Relaxed structures: F-43m InP(111)B on Cmm2 V2MoO8(010)

4 cells of InP(111)B on 4 of V2MoO8(010), with [1-10] along [001]; the film is strained by +1.4% and −3.9% in the plane and +0.8% along its normal. The learned potential PET-MAD placed the film on the substrate, for up to three pairs of terminations. DFT then relaxed up to 6 Å on each side of the interface, with the rest of the substrate held and the rest of the film rigid, and the same atoms of each slab alone.

The strained slab of F-43m InP(111)B alone (28 In and 28 P atoms), relaxed in r2SCAN+rVV10:
56
Lattice="0 7.9982 0 -7.3084 -3.9991 0 0 0 35.84" pbc="T T F"
In -6.247 -0.364 6.916
P -1.398 -0.35 7.945
P -5.105 -2.266 8.24
P -5.111 1.552 8.229
P -1.218 3.649 8.182
In -3.737 3.64 8.753
In -3.615 -0.354 9.144
In -0.225 1.484 9.169
In -0.225 5.81 9.166
P -3.728 3.644 11.443
P -3.737 -0.353 11.67
P -0.085 1.644 11.682
P -0.084 5.647 11.678
In -6.119 -0.353 12.493
In -2.465 1.646 12.493
In -6.119 3.646 12.493
In -2.465 5.645 12.493
P -6.163 -0.353 15.037
P -2.509 1.646 15.037
P -6.163 3.646 15.037
P -2.509 5.646 15.037
In -4.901 -2.353 15.92
In -1.247 -0.353 15.92
In -4.901 1.646 15.92
In -1.247 3.646 15.92
P -4.945 -2.353 18.463
P -1.291 -0.353 18.463
P -4.945 1.647 18.463
P -1.291 3.646 18.463
In -3.683 -0.353 19.346
In -0.029 1.646 19.346
In -3.683 3.646 19.346
In -0.029 5.645 19.346
P -3.727 -0.353 21.889
P -0.073 1.646 21.889
P -3.727 3.646 21.889
P -0.073 5.646 21.889
In -6.119 -0.353 22.773
In -2.465 1.646 22.773
In -6.119 3.646 22.773
In -2.465 5.645 22.773
P -6.091 -0.345 25.306
P -2.433 1.644 25.331
P -6.089 3.634 25.306
P -2.424 5.645 25.303
In -4.818 -2.354 26.132
In -1.153 -0.371 26.224
In -4.838 1.644 26.239
In -1.155 3.66 26.221
P -4.788 -2.356 28.735
P -5.043 1.641 28.832
P -0.979 3.954 28.801
P -0.971 7.338 28.805
In -3.415 -0.219 28.933
In -0.051 1.65 28.942
In -3.419 3.502 28.933

The interface (28 In, 12 Mo, 96 O, 28 P and 24 V atoms), relaxed in r2SCAN+rVV10:
188
Lattice="0 7.9982 0 -7.3084 -3.9991 0 0 0 67.2" pbc="T T F"
O -5.604 -0.55 7.297
O -1.95 -0.55 7.297
O -5.604 3.449 7.297
O -1.95 3.449 7.297
O -3.72 1.367 7.465
O -0.066 1.367 7.465
O -3.72 5.366 7.465
O -0.066 5.366 7.465
V -7.241 -0.22 7.702
V -3.586 -0.22 7.702
V -7.241 3.779 7.702
V -3.586 3.779 7.702
O -3.655 -0.401 9.437
O -3.655 3.598 9.437
O -0.001 3.598 9.437
O -0.001 7.597 9.437
O -5.537 -0.471 11.315
O -1.883 -0.471 11.315
Mo -3.784 -0.087 11.307
O -3.74 1.61 11.308
O -0.086 1.61 11.308
O -5.537 3.528 11.315
O -1.883 3.528 11.315
Mo -3.784 3.912 11.307
Mo -0.13 3.912 11.307
O -3.74 5.609 11.308
O -0.086 5.609 11.308
Mo -0.13 7.912 11.307
O -3.654 -0.395 13.173
O -3.654 3.604 13.173
O 0 3.604 13.173
O 0 7.604 13.173
V -3.654 -0.026 14.905
O -3.654 1.577 14.897
O 0 1.577 14.897
V -3.654 3.973 14.905
V 0 3.973 14.905
O -3.654 5.576 14.897
O 0 5.576 14.897
V 0 7.972 14.905
O -5.481 -0.349 15.307
O -1.827 -0.349 15.307
O -5.481 3.65 15.307
O -1.827 3.65 15.307
O -3.654 -0.349 16.885
O -3.654 3.65 16.885
O 0 3.65 16.885
O 0 7.649 16.885
O -5.481 -2.422 17.295
V -5.481 -0.026 17.287
V -1.827 -0.026 17.287
O -5.481 1.577 17.295
O -1.827 1.577 17.295
V -5.481 3.973 17.287
V -1.827 3.973 17.287
O -1.827 5.576 17.295
O -5.481 -0.395 19.019
O -1.827 -0.395 19.019
O -5.481 3.604 19.019
O -1.827 3.604 19.019
O -5.481 -2.396 20.896
O -3.654 -0.464 20.896
Mo -5.481 -0.102 20.896
Mo -1.827 -0.102 20.896
O -5.481 1.603 20.896
O -1.827 1.603 20.896
O -3.654 3.535 20.896
O 0 3.535 20.896
Mo -5.481 3.897 20.896
Mo -1.827 3.897 20.896
O -1.827 5.603 20.896
O 0 7.534 20.896
O -5.481 -0.395 22.772
O -1.827 -0.395 22.772
O -5.481 3.604 22.772
O -1.827 3.604 22.772
O -5.481 -2.422 24.496
V -5.481 -0.026 24.505
V -1.827 -0.026 24.505
O -5.481 1.577 24.496
O -1.827 1.577 24.496
V -5.481 3.973 24.505
V -1.827 3.973 24.505
O -1.827 5.576 24.496
O -3.654 -0.349 24.907
O -3.654 3.65 24.907
O 0 3.65 24.907
O 0 7.649 24.907
O -5.481 -0.349 26.484
O -1.827 -0.349 26.484
O -5.481 3.65 26.484
O -1.827 3.65 26.484
V -3.654 -0.026 26.886
O -3.654 1.577 26.894
O 0 1.577 26.894
V -3.654 3.973 26.886
V 0 3.973 26.886
O -3.654 5.576 26.894
O 0 5.576 26.894
V 0 7.972 26.886
O -3.654 -0.395 28.618
O -3.654 3.604 28.618
O 0 3.604 28.618
O 0 7.604 28.618
O -1.793 -0.546 30.405
Mo -3.63 -0.189 30.446
O -3.654 5.548 30.439
Mo -0.001 7.866 30.449
O -7.278 -2.427 30.475
Mo -7.305 -0.178 30.469
O -1.831 3.452 30.469
Mo -3.632 3.849 30.454
O -5.458 -0.5 30.587
O -7.306 1.523 30.659
O -3.634 1.51 30.685
O -5.483 3.474 30.668
O -3.362 -0.794 32.394
O -0.348 -0.167 32.511
O -0.088 3.404 32.514
O -3.379 3.784 32.521
O -5.569 2.51 33.418
V -3.931 2.927 33.846
V -7.184 3.004 33.883
V -3.718 -0.413 33.958
V -7.168 -0.19 34.106
O -0.614 5.401 34.103
O -5.395 -0.752 34.177
O -3.309 1.283 34.173
O -1.064 2.895 35.043
O -2.623 -1.181 35.108
O -3.958 3.803 35.246
O -7.197 3.952 35.239
P -5.876 0.893 36.528
P -1.464 2.77 36.649
P -2.409 -1.009 36.745
In -4.028 2.499 37.169
In -7.102 -3.101 37.283
In -4.848 -1.279 37.539
In -0.856 5.107 37.57
P -0.656 0.798 39.811
P -4.268 2.891 39.768
P -4.388 -1.097 40.036
P -0.706 4.89 40.068
In -6.789 -1.192 40.827
In -3.031 0.898 40.777
In -6.646 2.881 40.802
In -3.109 4.887 40.827
P -6.689 -1.124 43.359
P -3.035 0.876 43.359
P -6.689 2.875 43.359
P -3.035 4.875 43.359
In -5.428 0.876 44.242
In -1.773 2.875 44.242
In -5.428 4.875 44.242
In -1.773 6.874 44.242
P -5.471 0.876 46.785
P -1.817 2.876 46.785
P -5.471 4.875 46.785
P -1.817 6.875 46.785
In -4.21 -1.124 47.669
In -0.555 0.875 47.669
In -4.21 2.875 47.669
In -0.555 4.875 47.669
P -4.253 -1.124 50.212
P -0.599 0.876 50.212
P -4.253 2.876 50.212
P -0.599 4.875 50.212
In -6.646 -1.124 51.095
In -2.991 0.876 51.095
In -6.646 2.875 51.095
In -2.991 4.875 51.095
P -6.689 -1.124 53.638
P -3.035 0.876 53.638
P -6.689 2.875 53.638
P -3.035 4.875 53.638
In -1.76 2.876 54.174
In -5.441 0.903 54.628
In -5.442 4.847 54.626
In -1.742 6.875 54.614
P -1.709 2.874 56.556
P -5.446 0.997 57.299
P -5.439 4.763 57.298
P -1.654 6.877 57.283
In -4.151 -1.116 57.496
In -0.666 1.17 58.089
In -3.724 2.875 58.075
In -0.675 4.58 58.088
P -1.691 2.869 59.893

The strained slab of F-43m InP(111)B alone (28 In and 28 P atoms), relaxed in r2SCAN+rVV10:
56
Lattice="0 7.9982 0 -7.3084 -3.9991 0 0 0 38.4" pbc="T T F"
P -5.595 0.896 7.434
P -1.855 2.992 7.396
P -1.863 6.809 7.4
In -4.046 -0.741 8.527
In -1.142 0.9 8.528
In -4.045 2.542 8.518
In -0.612 4.9 8.533
P -4.278 -1.14 11.043
P -0.576 0.901 11.023
P -4.276 2.94 11.036
P -0.603 4.901 11.079
In -6.658 -1.085 11.927
In -2.999 0.899 11.911
In -6.655 2.887 11.927
In -2.965 4.897 11.932
P -6.613 -1.1 14.473
P -2.958 0.899 14.473
P -6.613 2.899 14.473
P -2.958 4.898 14.473
In -5.351 0.899 15.356
In -1.697 2.898 15.356
In -5.351 4.898 15.356
In -1.697 6.897 15.356
P -5.395 0.899 17.899
P -1.74 2.899 17.899
P -5.395 4.898 17.899
P -1.74 6.898 17.899
In -4.133 -1.101 18.782
In -0.479 0.899 18.782
In -4.133 2.898 18.782
In -0.479 4.898 18.782
P -4.177 -1.1 21.325
P -0.522 0.899 21.325
P -4.177 2.899 21.325
P -0.522 4.898 21.325
In -6.569 -1.101 22.209
In -2.915 0.899 22.209
In -6.569 2.898 22.209
In -2.915 4.898 22.209
P -6.613 -1.1 24.752
P -2.958 0.899 24.752
P -6.613 2.899 24.752
P -2.958 4.898 24.752
In -1.683 2.9 25.287
In -5.365 0.927 25.742
In -5.366 4.87 25.74
In -1.665 6.898 25.727
P -1.633 2.898 27.67
P -5.369 1.02 28.413
P -5.362 4.786 28.412
P -1.577 6.901 28.396
In -4.074 -1.093 28.61
In -0.589 1.193 29.202
In -3.647 2.898 29.188
In -0.598 4.603 29.201
P -1.614 2.893 31.006
